Relaxed structures: P-3c1 Mg4Ta2O9(0001) on F-43m AlSb(111)A

3 cells of Mg4Ta2O9(0001) on 4 of AlSb(111)A, with [01-10] along [10-1]; the film is strained by −2.0% and −2.0% in the plane and +1.5% along its normal. The learned potential PET-MAD placed the film on the substrate, for up to three pairs of terminations. DFT then relaxed up to 6 Å on each side of the interface, with the rest of the substrate held and the rest of the film rigid, and the same atoms of each slab alone.

The interface (28 Al, 36 Mg, 81 O, 28 Sb and 18 Ta atoms), relaxed in r2SCAN+rVV10:
191
Lattice="8.7189 0 0 -4.3594 7.5508 0 0 0 57.6" pbc="T T F"
Al 0.002 5.039 6.519
Sb 4.36 2.517 7.254
Sb 0.002 2.628 7.629
Sb -2.088 6.24 7.632
Sb 2.092 6.245 7.628
Al 0.003 0.008 8.187
Al 4.361 0.185 8.51
Al 2.34 3.688 8.505
Al 6.38 3.685 8.505
Sb 0.001 0 10.961
Sb 4.36 0.008 11.158
Sb 2.188 3.77 11.155
Sb 6.532 3.77 11.154
Al 2.18 1.258 11.981
Al 6.539 1.258 11.981
Al 0 5.034 11.981
Al 4.359 5.034 11.981
Sb 2.18 1.258 14.65
Sb 6.539 1.258 14.65
Sb 0 5.034 14.65
Sb 4.359 5.034 14.65
Al 0 2.517 15.54
Al 4.359 2.517 15.54
Al -2.18 6.292 15.54
Al 2.18 6.292 15.54
Sb 0 2.517 18.21
Sb 4.359 2.517 18.21
Sb -2.18 6.292 18.21
Sb 2.18 6.292 18.21
Al 0 0 19.1
Al 4.359 0 19.1
Al -2.18 3.775 19.1
Al 2.18 3.775 19.1
Sb 0 0 21.77
Sb 4.359 0 21.77
Sb -2.18 3.775 21.77
Sb 2.18 3.775 21.77
Al 2.18 1.258 22.659
Al 6.539 1.258 22.659
Al 0 5.034 22.659
Al 4.359 5.034 22.659
Sb 2.113 1.243 25.324
Sb 6.588 1.216 25.325
Sb -0.016 5.04 25.325
Sb 4.359 5.095 25.323
Al 4.356 2.516 25.911
Al -0.02 2.562 26.305
Al -2.156 6.291 26.305
Al 2.141 6.259 26.303
Sb 4.361 2.513 28.567
Sb -0.06 2.411 28.971
Sb 2.293 6.291 28.968
Sb -2.281 6.408 28.972
Al 4.419 0.07 29.662
Al 2.207 3.668 29.659
Al 6.427 3.812 29.664
Mg 8.701 0.002 30.728
Mg -0.011 5.032 30.996
Mg 4.35 2.515 31.399
O 4.3 0.6 31.498
O 6.029 3.438 31.5
O 2.712 3.512 31.498
O 7.207 0.795 31.859
O 1.42 0.897 31.863
O 4.406 5.859 31.862
O 0.073 3.344 31.956
O -1.516 5.804 31.955
O 1.408 5.95 31.957
Ta -1.379 2.448 32.648
Ta 2.91 5.142 32.648
Ta -1.571 7.509 32.647
Mg 5.787 0.001 33.166
Mg 1.449 2.525 33.167
Mg 5.804 5.02 33.165
O 2.941 1.505 34.04
O 5.924 1.804 34.04
O 4.175 4.238 34.041
O -0.173 1.78 34.164
O -1.518 3.976 34.158
O 1.656 4.256 34.158
O 2.883 6.52 34.164
O -2.749 6.796 34.164
O -0.176 6.864 34.158
Mg -0.012 5.032 34.923
Mg 4.347 2.515 35.018
Mg 4.347 7.549 35.023
Ta -1.46 2.534 35.637
Ta 2.875 5.028 35.637
Ta -1.453 7.534 35.636
O 1.373 0.742 36.472
O 7.368 0.828 36.474
O 4.297 0.944 36.474
O 3.009 3.344 36.474
O 5.733 3.259 36.472
O -0.062 3.461 36.474
O 1.373 5.776 36.472
O -1.351 5.861 36.474
O 4.297 5.978 36.474
Mg 1.441 2.515 37.458
Mg 5.8 5.032 37.458
Mg 1.441 7.549 37.458
Mg 4.347 2.515 37.877
Mg -0.012 5.032 37.877
Mg 4.347 7.549 37.877
O 5.85 1.572 38.859
O 2.778 1.686 38.861
O 0.054 1.771 38.862
O 1.49 4.089 38.859
O -1.582 4.203 38.861
O 4.414 4.288 38.862
O -2.869 6.606 38.859
O 2.778 6.72 38.861
O 0.054 6.805 38.862
Ta 7.253 2.515 39.703
Ta 2.894 5.032 39.703
Ta -1.466 7.549 39.703
Mg 1.441 2.514 40.342
Mg 5.8 5.031 40.342
Mg 1.441 7.548 40.342
O 1.626 0.736 41.21
O 4.166 0.727 41.208
O 7.246 1.048 41.21
O -0.193 3.244 41.208
O 5.985 3.253 41.21
O 2.887 3.565 41.21
O 1.626 5.77 41.21
O 4.166 5.761 41.208
O -1.472 6.082 41.21
Mg 4.347 2.515 42.07
Mg -0.013 5.032 42.07
Mg 4.347 7.549 42.07
Ta 7.253 2.514 42.715
Ta 2.894 5.031 42.715
Ta -1.466 7.548 42.715
O -0.067 1.564 43.558
O 3.019 1.685 43.556
O 5.73 1.781 43.558
O 4.292 4.081 43.558
O -1.341 4.202 43.556
O 1.371 4.298 43.558
O -0.067 6.598 43.558
O 3.019 6.719 43.556
O -2.989 6.815 43.558
Mg 1.44 2.515 44.535
Mg 5.8 5.032 44.535
Mg 1.44 7.548 44.535
Mg 4.347 2.515 44.962
Mg -0.012 5.032 44.962
Mg 4.347 7.549 44.962
O 4.416 0.734 45.942
O 7.128 0.829 45.939
O 1.494 0.949 45.943
O 0.057 3.251 45.942
O 2.769 3.346 45.939
O 5.854 3.466 45.943
O 4.416 5.768 45.942
O -1.591 5.863 45.939
O 1.494 5.983 45.943
Ta 7.254 2.514 46.791
Ta 2.894 5.031 46.791
Ta -1.465 7.548 46.791
Mg 1.44 2.514 47.397
Mg 5.8 5.031 47.397
Mg 1.44 7.548 47.397
O 2.895 1.482 48.29
O -0.183 1.77 48.286
O 5.966 1.774 48.288
O -1.464 3.999 48.29
O 1.606 4.291 48.288
O 4.176 4.287 48.286
O 2.895 6.516 48.29
O -2.753 6.808 48.288
O -0.183 6.804 48.286
Mg 4.346 2.514 49.256
Mg -0.013 5.031 49.256
Mg 4.346 7.548 49.256
Ta 7.253 2.513 49.777
Ta 2.893 5.03 49.777
Ta -1.466 7.547 49.777
O 1.395 0.707 50.643
O 4.258 0.938 50.643
O 7.385 0.86 50.642
O 5.754 3.224 50.643
O 3.025 3.377 50.642
O -0.102 3.455 50.643
O 1.395 5.741 50.643
O -1.334 5.894 50.642
O 4.258 5.972 50.643
Mg 1.44 2.513 51.101
Mg 5.8 5.03 51.101
Mg 1.44 7.547 51.101

The strained slab of P-3c1 Mg4Ta2O9(0001) alone (36 Mg, 81 O and 18 Ta atoms), relaxed in r2SCAN+rVV10:
135
Lattice="8.7189 0 0 -4.3594 7.5508 0 0 0 33.6" pbc="T T F"
Mg 4.347 2.514 6.948
Mg -0.012 5.031 6.948
Mg 4.347 7.548 6.947
O 4.39 0.703 7.362
O 1.534 0.94 7.362
O 7.117 0.865 7.36
O 0.031 3.22 7.361
O 2.758 3.382 7.36
O 5.893 3.457 7.362
O 4.39 5.737 7.361
O -1.602 5.899 7.36
O 1.534 5.974 7.362
Ta 7.253 2.513 8.232
Ta 2.894 5.03 8.232
Ta -1.466 7.547 8.232
Mg 1.441 2.514 8.736
Mg 5.801 5.031 8.737
Mg 1.441 7.548 8.737
O 2.893 1.486 9.717
O -0.175 1.771 9.718
O 5.966 1.769 9.718
O -1.466 4.003 9.718
O 1.606 4.286 9.718
O 4.184 4.288 9.718
O 2.893 6.519 9.718
O -2.753 6.803 9.718
O -0.175 6.805 9.718
Mg 4.348 2.514 10.608
Mg -0.012 5.031 10.608
Mg 4.348 7.548 10.608
Ta 7.255 2.515 11.223
Ta 2.895 5.032 11.222
Ta -1.464 7.549 11.223
O 1.375 0.741 12.066
O 7.37 0.827 12.068
O 4.299 0.943 12.067
O 3.01 3.344 12.068
O 5.734 3.258 12.066
O -0.061 3.46 12.067
O 1.375 5.775 12.066
O -1.349 5.861 12.068
O 4.299 5.977 12.067
Mg 1.442 2.514 13.052
Mg 5.802 5.031 13.052
Mg 1.442 7.548 13.052
Mg 4.349 2.515 13.47
Mg -0.011 5.032 13.47
Mg 4.349 7.549 13.47
O 5.851 1.571 14.453
O 2.779 1.685 14.455
O 0.056 1.771 14.455
O 1.492 4.088 14.453
O -1.58 4.202 14.455
O 4.416 4.288 14.455
O -2.868 6.605 14.453
O 2.779 6.719 14.455
O 0.056 6.805 14.455
Ta 7.255 2.514 15.296
Ta 2.895 5.031 15.296
Ta -1.464 7.548 15.296
Mg 1.442 2.514 15.935
Mg 5.802 5.031 15.935
Mg 1.442 7.548 15.935
O 1.627 0.735 16.803
O 4.168 0.727 16.802
O 7.248 1.048 16.803
O -0.192 3.243 16.802
O 5.987 3.252 16.803
O 2.889 3.565 16.803
O 1.627 5.769 16.803
O 4.168 5.76 16.802
O -1.471 6.082 16.803
Mg 4.349 2.514 17.664
Mg -0.011 5.031 17.664
Mg 4.349 7.548 17.664
Ta 7.255 2.513 18.308
Ta 2.895 5.03 18.308
Ta -1.464 7.547 18.308
O 3.021 1.684 19.149
O -1.339 4.201 19.149
O 3.02 6.718 19.149
O -0.066 1.564 19.151
O 5.732 1.78 19.151
O 4.294 4.08 19.151
O 1.373 4.297 19.151
O -0.066 6.597 19.151
O -2.987 6.814 19.151
Mg 1.442 2.514 20.128
Mg 5.801 5.031 20.128
Mg 1.442 7.548 20.128
Mg 4.349 2.514 20.555
Mg -0.01 5.031 20.555
Mg 4.349 7.548 20.555
O 4.418 0.734 21.535
O 7.13 0.828 21.532
O 1.496 0.949 21.536
O 0.058 3.251 21.535
O 2.77 3.345 21.532
O 5.855 3.466 21.536
O 4.418 5.768 21.535
O -1.589 5.862 21.532
O 1.496 5.983 21.536
Ta 7.255 2.513 22.385
Ta 2.896 5.03 22.385
Ta -1.464 7.547 22.385
Mg 1.442 2.514 22.99
Mg 5.801 5.031 22.99
Mg 1.442 7.548 22.99
O 2.897 1.481 23.883
O -0.182 1.769 23.88
O 5.967 1.773 23.882
O -1.463 3.998 23.883
O 1.608 4.29 23.882
O 4.178 4.286 23.88
O 2.897 6.515 23.883
O -2.752 6.807 23.882
O -0.182 6.803 23.88
Mg 4.348 2.513 24.85
Mg -0.012 5.03 24.85
Mg 4.348 7.547 24.85
Ta 7.254 2.513 25.37
Ta 2.895 5.03 25.37
Ta -1.464 7.547 25.37
O 1.396 0.707 26.236
O 4.259 0.937 26.236
O 7.386 0.86 26.235
O 5.756 3.224 26.236
O 3.027 3.377 26.235
O -0.1 3.454 26.236
O 1.396 5.741 26.236
O -1.333 5.893 26.235
O 4.259 5.971 26.236
Mg 1.442 2.512 26.695
Mg 5.801 5.029 26.695
Mg 1.442 7.546 26.695

The interface (28 Al, 36 Mg, 81 O, 28 Sb and 18 Ta atoms), relaxed in r2SCAN+rVV10:
191
Lattice="8.7189 0 0 -4.3594 7.5508 0 0 0 60.48" pbc="T T F"
Sb 4.359 2.458 6.659
Sb -2.126 6.327 6.664
Sb 2.126 6.329 6.667
Al 4.357 0.007 7.827
Al 2.756 4.11 7.898
Al 5.966 4.109 7.9
Al 4.362 6.901 7.9
Sb 0.003 0.021 10.489
Sb 4.361 0.006 10.507
Sb -2.167 3.775 10.49
Sb 2.175 3.778 10.49
Al 2.193 1.262 11.377
Al 6.529 1.259 11.376
Al 4.364 5.043 11.387
Al 0.002 5.053 11.376
Sb 2.18 1.258 14.055
Sb 6.539 1.258 14.055
Sb 0 5.034 14.055
Sb 4.359 5.034 14.055
Al 0 2.517 14.945
Al 4.359 2.517 14.945
Al -2.18 6.292 14.945
Al 2.18 6.292 14.945
Sb 0 2.517 17.615
Sb 4.359 2.517 17.615
Sb -2.18 6.292 17.615
Sb 2.18 6.292 17.615
Al 0 0 18.505
Al 4.359 0 18.505
Al -2.18 3.775 18.505
Al 2.18 3.775 18.505
Sb 0 0 21.174
Sb 4.359 0 21.174
Sb -2.18 3.775 21.174
Sb 2.18 3.775 21.174
Al 2.18 1.258 22.064
Al 6.539 1.258 22.064
Al 0 5.034 22.064
Al 4.359 5.034 22.064
Sb 2.18 1.258 24.734
Sb 6.539 1.258 24.734
Sb 0 5.034 24.734
Sb 4.359 5.034 24.734
Al -0.015 2.525 25.53
Al 4.37 2.525 25.542
Al -2.182 6.278 25.541
Al 2.179 6.292 25.88
Sb 0.055 2.476 28.161
Sb 4.327 2.496 28.181
Sb -2.186 6.315 28.18
Al -2.162 3.755 28.385
Sb 2.166 6.292 28.839
Al 0.22 0.114 29.409
Al 4.115 0.13 29.412
Al 2.182 3.514 29.411
Sb 2.166 1.255 31.062
Mg 2.167 1.166 33.954
Mg 6.526 3.68 34.136
Mg 2.166 6.198 34.156
O 0.644 0.221 34.517
O 3.745 0.316 34.517
O 6.496 0.47 34.487
O 4.971 2.728 34.473
O -0.59 2.812 34.474
O 2.111 2.956 34.522
O 0.603 5.26 34.487
O 3.76 5.314 34.488
O -2.242 5.502 34.474
Ta 8.002 1.169 35.359
Ta 3.614 3.659 35.36
Ta -0.756 6.214 35.359
Mg 5.081 1.162 35.866
Mg 0.712 3.69 35.868
Mg 5.067 6.192 35.866
O 6.694 1.913 36.842
O 2.332 4.429 36.846
O 4.911 4.421 36.843
O -0.744 4.71 36.843
O 0.552 6.94 36.845
O 3.617 7.226 36.845
O 0.544 1.917 36.856
O 3.631 2.193 36.856
O -2.034 6.933 36.855
Mg 2.167 1.164 37.731
Mg 6.526 3.681 37.742
Mg 2.167 6.199 37.746
Ta 7.98 1.165 38.351
Ta 3.621 3.681 38.351
Ta -0.74 6.198 38.351
O 6.576 0.22 39.196
O 3.503 0.336 39.197
O 0.78 0.42 39.198
O 2.216 2.736 39.196
O -0.856 2.853 39.197
O 5.139 2.937 39.198
O -2.143 5.253 39.196
O 3.503 5.37 39.197
O 0.78 5.454 39.198
Mg 5.074 1.165 40.182
Mg 0.714 3.681 40.182
Mg 5.074 6.198 40.182
Mg 2.167 1.165 40.6
Mg 6.527 3.682 40.6
Mg 2.167 6.199 40.6
O 6.46 1.908 41.585
O 3.736 1.994 41.583
O 0.665 2.109 41.585
O 2.101 4.425 41.585
O -0.624 4.511 41.583
O 5.025 4.626 41.585
O -2.259 6.942 41.585
O 3.736 7.028 41.583
O 0.665 7.143 41.585
Ta 7.98 1.164 42.426
Ta 3.62 3.681 42.426
Ta -0.739 6.198 42.426
Mg 5.074 1.164 43.066
Mg 0.715 3.681 43.066
Mg 5.074 6.198 43.066
O 3.626 0.114 43.932
O 0.528 0.425 43.934
O 6.707 0.435 43.933
O -0.734 2.631 43.932
O 4.887 2.942 43.934
O 2.348 2.952 43.933
O 3.626 5.148 43.932
O -2.012 5.469 43.933
O 0.528 5.459 43.934
Mg 2.168 1.164 44.794
Mg 6.527 3.681 44.794
Mg 2.168 6.198 44.794
Ta 7.981 1.164 45.438
Ta 3.621 3.681 45.438
Ta -0.738 6.198 45.438
O 0.784 1.9 46.281
O 3.495 1.995 46.282
O 6.582 2.116 46.279
O 5.143 4.417 46.281
O -0.865 4.512 46.282
O 2.222 4.633 46.279
O 0.784 6.934 46.281
O 3.495 7.029 46.282
O -2.137 7.15 46.279
Mg 5.074 1.164 47.258
Mg 0.715 3.681 47.258
Mg 5.074 6.198 47.258
Mg 2.168 1.165 47.685
Mg 6.527 3.682 47.685
Mg 2.168 6.199 47.685
O 0.659 0.213 48.663
O 3.744 0.334 48.665
O 6.456 0.428 48.666
O 5.018 2.73 48.663
O -0.615 2.851 48.665
O 2.097 2.945 48.666
O 0.659 5.247 48.663
O 3.744 5.368 48.665
O -2.263 5.462 48.666
Ta 7.981 1.165 49.515
Ta 3.622 3.681 49.515
Ta -0.738 6.198 49.515
Mg 5.074 1.164 50.12
Mg 0.715 3.681 50.12
Mg 5.074 6.197 50.12
O 0.547 1.903 51.01
O 6.696 1.907 51.013
O 3.619 2.196 51.012
O 2.336 4.425 51.013
O 4.907 4.42 51.01
O -0.741 4.713 51.012
O -2.023 6.941 51.013
O 0.547 6.936 51.01
O 3.619 7.23 51.012
Mg 2.168 1.163 51.98
Mg 6.528 3.68 51.98
Mg 2.168 6.197 51.98
Ta 7.981 1.163 52.501
Ta 3.622 3.68 52.501
Ta -0.738 6.197 52.501
O 6.616 0.221 53.366
O 3.489 0.299 53.366
O 0.76 0.451 53.365
O 2.257 2.738 53.366
O -0.871 2.816 53.366
O 5.119 2.968 53.365
O -2.103 5.255 53.366
O 3.489 5.333 53.366
O 0.76 5.485 53.365
Mg 5.075 1.163 53.825
Mg 0.716 3.68 53.825
Mg 5.075 6.197 53.825
